Relaxed structures from a DFT study of interstitial H near the interface of SiO2 on the polar faces of GaN

They can include metastable forms and reference structures, such as a clean host or a free molecule. Learned potentials proposed many of the starting structures, and made any amorphous part.

A periodic cell (Ga79H7N75O73Si33, charge -1), relaxed in r2SCAN:
267
Lattice="11.4786 0 0 -0.4415 11.4701 0 0.483 -0.349 25.1699" pbc="T T T"
N 2.297 8.856 0.425
N 8.453 7.211 0.497
N 4.587 11.119 0.602
N 9.376 4.183 0.676
N 6.244 4.883 0.73
N 3.223 5.73 0.704
N 0.117 6.483 0.698
N 5.4 8.015 0.676
N 1.882 0.466 0.846
N 1.009 3.468 0.837
N 10.706 9.571 0.81
N 7.717 10.369 0.827
N 10.314 1.187 0.893
N 7.183 1.93 0.883
N 4.106 2.727 0.971
Ga 10.252 7.741 1.244
Ga 4.065 9.352 1.221
Ga 11.119 4.739 1.348
Ga 8.011 5.435 1.258
Ga 1.883 7.064 1.254
Ga 7.187 8.562 1.313
Ga 1.02 10.093 1.327
Ga 6.752 0.12 1.391
Ga 3.711 0.888 1.363
Ga 8.968 2.427 1.418
Ga 2.755 3.999 1.446
Ga 4.996 6.203 1.374
Ga 0.557 1.71 1.51
Ga 5.876 3.196 1.533
Ga 9.451 10.889 1.498
N 8.057 5.495 3.23
N 1.911 7.052 3.22
N 10.247 7.774 3.216
N 7.169 8.553 3.249
N 4.082 9.324 3.214
N 6.74 0.124 3.342
N 3.668 0.896 3.337
N 11.141 4.722 3.291
N 4.99 6.255 3.311
N 1.008 10.071 3.284
N 0.574 1.684 3.425
N 8.94 2.415 3.356
N 5.863 3.201 3.442
N 2.754 3.982 3.374
N 9.413 10.836 3.416
Ga 9.368 4.222 3.933
Ga 0.128 6.524 3.878
Ga 8.491 7.273 3.903
Ga 5.406 8.053 3.921
Ga 2.34 8.817 3.93
Ga 1.898 0.379 3.978
Ga 10.278 1.164 4.03
Ga 7.184 1.904 4.012
Ga 4.077 2.689 4.014
Ga 0.98 3.488 4.023
Ga 6.331 5.006 4.006
Ga 3.217 5.774 3.953
Ga 10.729 9.52 3.972
Ga 7.627 10.317 3.974
Ga 4.534 11.083 3.966
N 9.354 4.155 5.844
N 0.197 6.531 5.806
N 8.44 7.333 5.82
N 1.881 0.379 5.928
N 7.156 1.907 5.946
N 6.35 5.013 5.948
N 3.251 5.759 5.897
N 5.403 8.056 5.892
N 2.348 8.837 5.891
N 10.73 9.505 5.921
N 7.622 10.337 5.927
N 4.535 11.091 5.928
N 10.284 1.133 5.973
N 4.073 2.7 5.961
N 0.967 3.484 5.95
Ga 8.932 2.424 6.529
Ga 1.919 7.037 6.49
Ga 6.744 0.13 6.572
Ga 3.641 0.896 6.558
Ga 0.582 1.687 6.571
Ga 5.867 3.236 6.56
Ga 2.729 3.999 6.56
Ga 11.065 4.799 6.564
Ga 8.176 5.54 6.619
Ga 5.01 6.263 6.573
Ga 10.234 7.665 6.571
Ga 7.169 8.557 6.551
Ga 4.1 9.312 6.573
Ga 0.989 10.065 6.574
Ga 9.417 10.787 6.551
H 9.819 6.016 7.23
N 1.916 7.036 8.428
N 6.762 0.132 8.533
N 3.643 0.894 8.513
N 0.608 1.655 8.535
N 8.92 2.454 8.466
N 5.841 3.218 8.512
N 2.726 4 8.506
N 11.174 4.673 8.537
N 4.978 6.267 8.543
N 7.197 8.55 8.531
N 9.429 10.818 8.507
N 7.989 5.493 8.62
N 10.27 7.844 8.559
N 4.123 9.307 8.554
N 1.019 10.09 8.558
Ga 10.264 1.177 9.022
Ga 0.14 6.512 9.008
Ga 7.167 1.946 9.133
Ga 4.053 2.72 9.065
Ga 9.373 4.226 9.138
Ga 2.325 8.782 9.138
Ga 4.544 11.123 9.125
Ga 1.908 0.387 9.224
Ga 0.993 3.438 9.208
Ga 3.204 5.768 9.174
Ga 8.517 7.272 9.204
Ga 5.463 8.016 9.201
Ga 10.749 9.564 9.226
Ga 7.674 10.33 9.167
Ga 6.246 4.975 9.258
N 10.233 1.181 10.907
N 0.227 6.516 10.882
N 3.987 2.749 10.955
N 7.126 1.948 11.089
N 9.357 4.197 11.088
N 3.224 5.761 11.104
N 2.369 8.791 11.094
N 7.738 10.359 11.124
N 4.535 11.141 11.115
N 0.912 3.416 11.248
N 8.508 7.264 11.199
N 5.485 8.041 11.235
N 1.928 0.396 11.295
N 6.204 4.944 11.284
N 10.793 9.494 11.278
Ga 4.126 9.329 11.47
Ga 11.109 4.832 11.609
Ga 6.798 0.151 11.702
Ga 3.743 1.036 11.733
Ga 0.436 1.567 11.717
Ga 8.921 2.411 11.677
Ga 5.718 3.109 11.733
Ga 10.35 7.599 11.661
Ga 9.535 10.905 11.688
Ga 2.727 3.995 11.805
Ga 8.014 5.441 11.775
Ga 1.893 6.992 11.792
Ga 7.271 8.61 11.894
Ga 1.097 10.027 11.923
Ga 4.907 6.26 11.966
O 10.645 6.018 13.075
O 10.958 0.326 13.207
O 4.881 2.034 13.219
H 2.783 3.963 13.331
H 1.703 6.934 13.305
O 8.935 1.992 13.448
O 6.651 -0.152 13.452
O 8.18 5.3 13.573
O 7.398 8.938 13.693
O 1.473 9.76 13.673
O 4.791 6.379 13.799
Si 9.605 5.571 14.247
Si 9.82 0.927 14.266
Si 7.072 10.36 14.407
Si 4.957 2.418 14.815
O 8.496 11.12 14.769
O 6.055 3.632 14.885
O 10.121 4.248 15.001
O 3.163 8.08 14.95
Si 2.386 9.497 14.954
O 3.545 10.647 14.969
Si 3.931 6.669 15.132
O 3.507 2.903 15.344
O 2.816 5.484 15.346
O 9.621 6.827 15.278
O 10.575 1.675 15.489
O 0.975 3.5 15.694
O 6.101 10.237 15.718
O 5.433 1.2 15.758
Si 2.49 4.014 15.938
Si 10.887 3.2 15.951
O 7.37 5.831 16.046
Si 4.74 11.079 15.982
Si 6.779 4.303 16.172
O 1.528 9.581 16.312
Si 8.519 6.938 16.44
O 4.793 6.774 16.547
O 7.903 3.281 16.717
O 8.178 8.514 16.665
O 10.488 9.874 16.859
O 5.628 4.429 17.316
O 10.353 3.34 17.495
O 2.627 4.09 17.526
Si 0.483 9.598 17.512
Si 9.008 9.648 17.49
O 4.232 10.797 17.493
O 8.091 10.968 17.688
Si 5.273 5.923 17.862
O 9.119 6.463 17.869
Si 8.819 3.194 18.06
O 0.513 8.171 18.305
O 0.897 10.801 18.535
O 6.602 6.423 18.696
O 8.57 1.812 18.842
Si 2.744 4.857 18.923
O 4.063 5.807 18.924
Si 4.864 -0.177 19.022
Si 7.997 0.311 19.001
O 9.365 9.193 19.012
O 8.355 4.358 19.101
Si 8.139 5.968 19.065
O 6.406 0.282 19.154
O 1.455 5.8 19.187
O 3.971 1.158 19.267
Si 0.99 7.297 19.589
O 2.889 3.655 19.973
O 4.012 10.051 20.006
Si 1.182 -0.141 20.068
O 2.272 8.039 20.232
O 1.637 1.396 20.297
Si 3.118 2.095 20.293
O 8.131 11.065 20.345
Si 9.423 10.101 20.363
O 8.603 6.623 20.456
O 10.677 11.111 20.478
O 11.235 7.126 20.647
Si 2.863 9.37 20.942
O 1.66 10.446 21.053
Si 9.775 7.36 21.301
O 9.491 8.947 21.475
O 3.966 2.18 21.66
O 5.338 0.022 22.334
O 3.245 8.925 22.46
Si 4.833 1.465 22.805
O 9.662 6.752 22.82
O 5.726 8.953 23.396
O 4.922 4.46 23.484
O 11.059 4.591 23.513
O 2.33 5.034 23.542
O 1.127 7.643 23.489
O 6.052 2.226 23.56
O 9.793 2.223 23.59
O 8.36 4.396 23.602
O 6.975 6.562 23.642
O 1.125 1.183 23.712
O 7.783 -0.251 23.779
O 4.276 6.898 23.785
O 8.319 8.641 23.813
Si 2.29 8.698 23.778
Ga 5.596 10.691 23.786
O 9.908 10.654 23.796
O 3.696 1.039 23.947
Ga 0.765 5.891 23.918
Si 8.527 7.056 23.936
O 1.648 10.201 23.86
Si 9.792 3.762 24.025
Ga 6.604 3.995 23.962
Ga 10.862 0.889 24.098
Si 3.779 5.369 24.08
Si 5.731 7.552 24.08
Si 8.445 10.175 24.23
Si 2.312 0.277 24.259
H 7.621 1.547 25.028
H 1.51 3.057 24.984
H 11.137 9.349 24.965
H 4.663 2.401 25.126

A periodic cell (Ga79H7N75O73Si33, net moment 1 μB), relaxed in r2SCAN:
267
Lattice="11.4786 0 0 -0.4415 11.4701 0 0.483 -0.349 25.1699" pbc="T T T"
N 2.296 8.853 0.43
N 8.452 7.207 0.504
N 4.586 11.117 0.6
N 9.373 4.185 0.691
N 6.241 4.884 0.739
N 3.216 5.735 0.711
N 0.112 6.484 0.708
N 5.402 8.014 0.681
N 1.881 0.465 0.843
N 1.004 3.47 0.842
N 10.703 9.568 0.818
N 7.714 10.36 0.837
N 10.308 1.19 0.899
N 7.187 1.928 0.89
N 4.102 2.726 0.965
Ga 10.247 7.739 1.245
Ga 4.065 9.351 1.214
Ga 3.71 0.886 1.349
Ga 8.007 5.435 1.259
Ga 1.875 7.066 1.257
Ga 7.189 8.554 1.317
Ga 1.021 10.093 1.314
Ga 6.75 0.117 1.383
Ga 8.968 2.431 1.426
Ga 2.755 3.999 1.435
Ga 11.116 4.741 1.351
Ga 4.991 6.205 1.368
Ga 0.556 1.707 1.498
Ga 5.872 3.19 1.523
Ga 9.447 10.891 1.491
N 8.051 5.496 3.247
N 1.895 7.049 3.239
N 10.243 7.777 3.233
N 4.082 9.32 3.216
N 6.742 0.122 3.342
N 3.669 0.892 3.33
N 11.139 4.723 3.309
N 4.98 6.257 3.31
N 7.177 8.542 3.268
N 1.012 10.072 3.277
N 0.574 1.679 3.418
N 8.942 2.431 3.377
N 5.86 3.193 3.437
N 2.757 3.979 3.368
N 9.409 10.844 3.414
Ga 9.367 4.235 3.945
Ga 3.209 5.772 3.945
Ga 0.115 6.523 3.888
Ga 8.495 7.265 3.918
Ga 5.404 8.051 3.918
Ga 2.34 8.817 3.926
Ga 10.734 9.538 3.945
Ga 1.903 0.377 3.965
Ga 10.28 1.169 4.022
Ga 7.182 1.901 4.007
Ga 4.075 2.681 4.001
Ga 0.99 3.476 3.996
Ga 6.31 4.999 3.979
Ga 7.627 10.316 3.968
Ga 4.535 11.08 3.958
N 1.887 0.377 5.919
N 7.164 1.91 5.945
N 0.989 3.46 5.929
N 9.36 4.214 5.888
N 6.304 5 5.929
N 3.227 5.758 5.893
N 0.141 6.523 5.853
N 8.479 7.292 5.872
N 5.414 8.048 5.893
N 2.344 8.828 5.89
N 10.74 9.549 5.9
N 7.627 10.324 5.925
N 4.537 11.087 5.923
N 10.281 1.154 5.97
N 4.07 2.691 5.952
Ga 8.931 2.438 6.536
Ga 11.135 4.732 6.527
Ga 1.907 7.036 6.5
Ga 10.261 7.776 6.532
Ga 9.409 10.811 6.547
Ga 6.746 0.125 6.569
Ga 3.644 0.89 6.556
Ga 0.587 1.669 6.567
Ga 5.853 3.215 6.556
Ga 2.743 3.992 6.557
Ga 8.06 5.508 6.586
Ga 4.981 6.268 6.572
Ga 7.174 8.549 6.566
Ga 4.104 9.309 6.572
Ga 1.007 10.076 6.575
H 9.804 6.008 7.395
N 1.924 7.038 8.431
N 6.76 0.13 8.528
N 3.64 0.893 8.51
N 0.604 1.657 8.527
N 8.916 2.447 8.466
N 5.838 3.218 8.505
N 2.717 4.001 8.5
N 11.151 4.693 8.495
N 4.98 6.265 8.538
N 10.263 7.812 8.511
N 7.192 8.55 8.536
N 4.122 9.307 8.548
N 9.429 10.808 8.499
N 8.009 5.496 8.579
N 1.014 10.086 8.555
Ga 10.264 1.168 9.021
Ga 0.159 6.515 9.01
Ga 7.16 1.94 9.136
Ga 4.047 2.718 9.068
Ga 9.367 4.208 9.142
Ga 2.331 8.787 9.145
Ga 4.541 11.123 9.13
Ga 1.906 0.388 9.232
Ga 0.984 3.441 9.2
Ga 3.207 5.765 9.18
Ga 8.503 7.28 9.211
Ga 5.455 8.019 9.209
Ga 10.746 9.552 9.22
Ga 7.67 10.333 9.171
Ga 6.245 4.972 9.251
N 10.229 1.177 10.9
N 0.223 6.515 10.873
N 3.983 2.751 10.953
N 7.122 1.948 11.086
N 9.353 4.197 11.079
N 3.222 5.759 11.105
N 2.369 8.791 11.095
N 7.737 10.359 11.121
N 4.532 11.143 11.115
N 0.901 3.42 11.225
N 8.505 7.263 11.187
N 5.482 8.043 11.232
N 1.926 0.398 11.291
N 6.208 4.946 11.264
N 10.788 9.483 11.261
Ga 4.124 9.332 11.487
Ga 11.104 4.835 11.611
Ga 6.796 0.152 11.706
Ga 3.744 1.039 11.745
Ga 0.43 1.563 11.718
Ga 8.917 2.407 11.675
Ga 5.715 3.109 11.734
Ga 10.347 7.589 11.677
Ga 9.533 10.902 11.688
Ga 2.719 3.992 11.802
Ga 8.011 5.441 11.775
Ga 1.891 6.992 11.794
Ga 7.267 8.611 11.895
Ga 1.095 10.027 11.925
Ga 4.908 6.26 11.965
O 10.63 6.036 13.061
O 10.963 0.328 13.194
O 4.881 2.036 13.213
H 2.745 3.941 13.326
H 1.679 6.931 13.302
O 6.65 -0.164 13.449
O 8.935 1.986 13.44
O 8.178 5.302 13.566
O 7.404 8.932 13.689
O 1.471 9.768 13.67
O 4.803 6.368 13.791
Si 9.601 5.575 14.247
Si 9.825 0.925 14.262
Si 7.077 10.353 14.409
Si 4.962 2.421 14.815
O 8.504 11.114 14.753
O 6.061 3.635 14.871
O 3.172 8.079 14.909
Si 2.393 9.496 14.949
O 10.135 4.244 14.967
O 3.552 10.646 14.96
Si 3.937 6.67 15.122
O 3.512 2.909 15.337
O 2.821 5.486 15.327
O 9.627 6.827 15.276
O 10.582 1.677 15.476
O 5.439 1.199 15.749
O 0.981 3.502 15.679
O 6.106 10.237 15.717
Si 10.894 3.204 15.939
Si 2.494 4.021 15.932
O 7.375 5.839 16.034
Si 4.743 11.079 15.981
Si 6.781 4.311 16.162
O 1.543 9.566 16.31
Si 8.523 6.944 16.439
O 4.793 6.785 16.536
O 7.906 3.29 16.703
O 8.19 8.522 16.656
O 10.504 9.873 16.854
O 5.625 4.439 17.299
O 10.354 3.353 17.477
O 2.623 4.104 17.519
Si 0.496 9.591 17.512
Si 9.024 9.651 17.487
O 4.234 10.8 17.489
O 8.111 10.974 17.678
Si 5.274 5.932 17.853
O 9.122 6.47 17.866
Si 8.822 3.202 18.049
O 0.521 8.164 18.301
O 0.913 10.792 18.536
O 6.605 6.429 18.684
O 8.577 1.818 18.828
Si 2.748 4.863 18.92
O 4.064 5.818 18.913
Si 4.877 -0.18 19.02
Si 8.011 0.315 18.991
O 9.378 9.195 19.009
O 6.42 0.275 19.143
O 8.356 4.362 19.091
Si 8.139 5.971 19.06
O 1.459 5.799 19.201
O 3.987 1.156 19.274
Si 0.992 7.298 19.593
O 2.908 3.657 19.963
O 4.029 10.045 20.004
Si 1.196 -0.139 20.065
O 2.269 8.047 20.239
O 1.644 1.402 20.283
Si 3.126 2.097 20.286
O 8.148 11.076 20.337
Si 9.433 10.103 20.36
O 8.601 6.624 20.455
O 10.696 11.101 20.486
O 11.234 7.133 20.65
Si 2.874 9.376 20.94
O 1.686 10.467 21.059
Si 9.773 7.363 21.297
O 9.482 8.949 21.477
O 3.963 2.185 21.664
O 5.345 0.028 22.328
O 3.249 8.929 22.464
Si 4.833 1.468 22.801
O 9.663 6.75 22.819
O 5.73 8.952 23.4
O 4.917 4.458 23.5
O 11.06 4.584 23.531
O 1.124 7.642 23.497
O 6.05 2.227 23.568
O 9.777 2.221 23.608
O 8.361 4.407 23.622
O 2.324 5.034 23.553
O 6.972 6.556 23.648
O 1.119 1.185 23.721
O 7.785 -0.252 23.793
O 4.274 6.901 23.792
O 8.317 8.632 23.824
Si 2.289 8.698 23.772
O 9.91 10.647 23.815
Ga 5.598 10.692 23.775
O 3.697 1.03 23.946
Ga 0.76 5.893 23.916
Si 8.526 7.046 23.934
O 1.639 10.196 23.867
Si 9.789 3.761 24.036
Ga 6.602 3.996 23.96
Ga 10.855 0.887 24.095
Si 3.774 5.373 24.083
Si 5.732 7.551 24.08
Si 8.443 10.167 24.235
Si 2.309 0.275 24.252
H 7.635 1.547 25.034
H 1.5 3.065 24.988
H 11.131 9.342 24.972
H 4.663 2.4 25.119

A periodic cell (Ga79H7N75O73Si33, charge +1), relaxed in r2SCAN:
267
Lattice="11.4786 0 0 -0.4415 11.4701 0 0.483 -0.349 25.1699" pbc="T T T"
N 2.301 8.861 0.424
N 8.455 7.21 0.503
N 4.592 11.125 0.594
N 9.378 4.192 0.698
N 6.246 4.891 0.74
N 3.222 5.744 0.704
N 0.116 6.493 0.707
N 5.409 8.021 0.678
N 1.885 0.471 0.837
N 1.007 3.478 0.84
N 10.706 9.575 0.816
N 7.718 10.363 0.84
N 10.308 1.197 0.899
N 7.193 1.935 0.894
N 4.109 2.731 0.956
Ga 1.881 7.076 1.241
Ga 10.247 7.747 1.233
Ga 4.071 9.359 1.2
Ga 3.715 0.892 1.332
Ga 11.12 4.751 1.345
Ga 8.01 5.442 1.255
Ga 7.195 8.557 1.312
Ga 1.026 10.1 1.3
Ga 6.755 0.122 1.372
Ga 8.973 2.44 1.425
Ga 2.763 4.007 1.414
Ga 4.996 6.213 1.358
Ga 0.559 1.71 1.482
Ga 5.877 3.196 1.515
Ga 9.45 10.898 1.483
N 1.903 7.06 3.23
N 10.242 7.789 3.23
N 4.091 9.327 3.209
N 6.748 0.128 3.34
N 3.672 0.9 3.323
N 11.146 4.734 3.315
N 8.055 5.502 3.256
N 4.985 6.264 3.307
N 7.186 8.542 3.273
N 1.016 10.079 3.27
N 0.576 1.681 3.408
N 8.946 2.445 3.387
N 5.864 3.199 3.435
N 2.769 3.986 3.353
N 9.412 10.854 3.413
Ga 1.907 0.384 3.949
Ga 9.371 4.247 3.943
Ga 3.213 5.779 3.927
Ga 0.123 6.547 3.86
Ga 8.503 7.268 3.923
Ga 5.409 8.058 3.907
Ga 2.347 8.83 3.908
Ga 10.738 9.55 3.931
Ga 4.538 11.088 3.943
Ga 10.283 1.176 4.01
Ga 7.183 1.905 3.997
Ga 4.079 2.686 3.987
Ga 1.007 3.474 3.96
Ga 6.31 5.004 3.968
Ga 7.63 10.32 3.958
N 0.139 6.556 5.837
N 1.886 0.388 5.913
N 7.168 1.917 5.944
N 4.072 2.697 5.949
N 1.01 3.455 5.899
N 9.385 4.248 5.919
N 6.303 5.002 5.929
N 3.227 5.766 5.883
N 8.504 7.272 5.902
N 5.422 8.053 5.89
N 2.351 8.846 5.878
N 10.742 9.564 5.894
N 7.629 10.321 5.923
N 4.538 11.097 5.915
N 10.277 1.167 5.97
Ga 11.189 4.756 6.402
Ga 3.643 0.895 6.545
Ga 8.933 2.453 6.513
Ga 5.849 3.215 6.546
Ga 2.751 3.999 6.542
Ga 1.919 7.058 6.474
Ga 10.269 7.798 6.517
Ga 9.406 10.82 6.535
Ga 6.746 0.123 6.551
Ga 0.585 1.676 6.55
Ga 8.053 5.504 6.571
Ga 4.98 6.277 6.555
Ga 7.183 8.544 6.562
Ga 4.111 9.319 6.557
Ga 1.01 10.087 6.561
N 11.297 4.824 8.364
N 1.979 7.09 8.411
N 6.739 0.1 8.518
N 3.625 0.901 8.505
N 0.577 1.677 8.519
N 8.869 2.387 8.457
N 5.825 3.22 8.508
N 2.689 4.017 8.494
H 10.314 5.046 8.521
N 4.973 6.276 8.53
N 10.261 7.792 8.484
N 7.197 8.533 8.536
N 4.132 9.32 8.538
N 1.004 10.098 8.55
N 9.419 10.802 8.494
N 8.015 5.489 8.565
Ga 10.256 1.148 9.03
Ga 0.245 6.64 9.003
Ga 7.085 1.879 9.138
Ga 4.019 2.725 9.065
Ga 2.351 8.83 9.141
Ga 4.519 11.122 9.13
Ga 1.889 0.401 9.228
Ga 0.97 3.44 9.204
Ga 3.203 5.777 9.177
Ga 8.512 7.279 9.215
Ga 5.451 8.03 9.209
Ga 10.736 9.548 9.207
Ga 7.662 10.32 9.169
Ga 8.959 4.03 9.312
Ga 6.192 4.985 9.253
N 10.205 1.178 10.907
N 0.207 6.519 10.856
N 3.961 2.758 10.95
N 7.1 1.942 11.088
N 9.305 4.175 11.134
N 3.203 5.763 11.102
N 2.359 8.797 11.092
N 7.723 10.356 11.117
N 4.512 11.146 11.117
N 0.864 3.428 11.201
N 8.494 7.258 11.187
N 5.467 8.046 11.23
N 1.907 0.408 11.286
N 6.191 4.949 11.261
N 10.776 9.479 11.251
Ga 4.111 9.336 11.505
Ga 11.085 4.843 11.594
Ga 6.775 0.138 11.715
Ga 0.408 1.56 11.726
Ga 8.886 2.359 11.737
Ga 5.691 3.11 11.745
Ga 10.335 7.592 11.683
Ga 9.519 10.892 11.694
Ga 3.727 1.046 11.754
Ga 2.694 3.998 11.798
Ga 7.969 5.469 11.825
Ga 1.879 7.002 11.796
Ga 7.25 8.613 11.897
Ga 1.083 10.033 11.926
Ga 4.886 6.268 11.97
O 10.604 6.027 13.037
O 10.952 0.327 13.191
O 4.874 2.04 13.207
H 2.678 3.919 13.32
H 1.643 6.933 13.3
O 6.656 -0.178 13.455
O 8.907 1.956 13.486
O 8.171 5.286 13.594
O 7.398 8.915 13.687
O 1.467 9.776 13.664
O 4.801 6.359 13.787
Si 9.825 0.9 14.29
Si 9.607 5.559 14.257
Si 7.075 10.333 14.421
Si 4.965 2.425 14.818
O 8.513 11.077 14.759
O 6.065 3.637 14.862
O 10.159 4.216 14.932
O 3.169 8.077 14.876
Si 2.393 9.497 14.944
O 3.556 10.644 14.947
Si 3.93 6.669 15.121
O 3.515 2.915 15.329
O 2.813 5.484 15.311
O 9.645 6.807 15.281
O 10.593 1.659 15.487
O 5.444 1.195 15.736
O 0.989 3.489 15.681
O 6.1 10.226 15.721
Si 10.903 3.192 15.941
Si 2.497 4.022 15.935
O 7.377 5.848 16.028
Si 4.738 11.077 15.98
Si 6.782 4.32 16.157
O 1.55 9.562 16.305
Si 8.532 6.945 16.441
O 4.784 6.789 16.529
O 8.207 8.526 16.637
O 7.91 3.3 16.691
O 10.514 9.88 16.847
O 5.621 4.447 17.286
O 10.352 3.362 17.467
O 2.631 4.115 17.516
Si 0.503 9.594 17.511
Si 9.034 9.655 17.48
O 4.219 10.808 17.483
O 8.118 10.976 17.666
Si 5.272 5.938 17.85
O 9.125 6.474 17.868
Si 8.819 3.207 18.043
O 0.525 8.168 18.297
O 0.922 10.797 18.531
O 6.606 6.436 18.674
O 8.576 1.82 18.813
Si 2.751 4.871 18.922
O 4.066 5.825 18.913
Si 4.877 -0.174 19.016
Si 8.013 0.316 18.979
O 9.382 9.196 19.001
O 6.422 0.273 19.123
O 8.352 4.365 19.084
Si 8.137 5.975 19.06
O 1.46 5.804 19.199
O 3.993 1.163 19.277
Si 0.993 7.303 19.591
O 2.909 3.663 19.961
O 4.032 10.049 19.998
Si 1.199 -0.134 20.061
O 2.27 8.052 20.239
O 1.644 1.408 20.279
Si 3.126 2.103 20.285
O 8.15 11.08 20.325
Si 9.434 10.105 20.352
O 8.599 6.624 20.456
O 10.699 11.1 20.48
O 11.234 7.139 20.646
Si 2.876 9.382 20.934
O 1.69 10.475 21.057
Si 9.773 7.368 21.291
O 9.476 8.953 21.472
O 3.957 2.195 21.667
O 5.357 0.042 22.315
O 3.254 8.941 22.461
Si 4.836 1.476 22.795
O 9.67 6.754 22.817
O 5.738 8.961 23.397
O 4.924 4.471 23.493
O 11.068 4.583 23.539
O 1.127 7.648 23.495
O 6.049 2.236 23.572
O 9.769 2.226 23.617
O 8.367 4.423 23.631
O 2.328 5.04 23.552
O 6.975 6.56 23.644
O 1.12 1.195 23.725
O 7.792 -0.244 23.801
O 4.277 6.913 23.788
O 8.321 8.633 23.828
Si 2.291 8.705 23.762
O 9.916 10.649 23.82
Ga 5.605 10.702 23.76
O 3.705 1.025 23.942
Ga 0.763 5.9 23.906
Si 8.53 7.046 23.928
O 1.633 10.199 23.866
Si 9.792 3.767 24.038
Ga 6.607 4.004 23.951
Ga 10.854 0.892 24.087
Si 3.779 5.384 24.073
Si 5.738 7.559 24.072
Si 2.311 0.279 24.243
Si 8.447 10.168 24.234
H 7.647 1.556 25.037
H 1.497 3.076 24.986
H 11.132 9.351 24.969
H 4.681 2.405 25.11
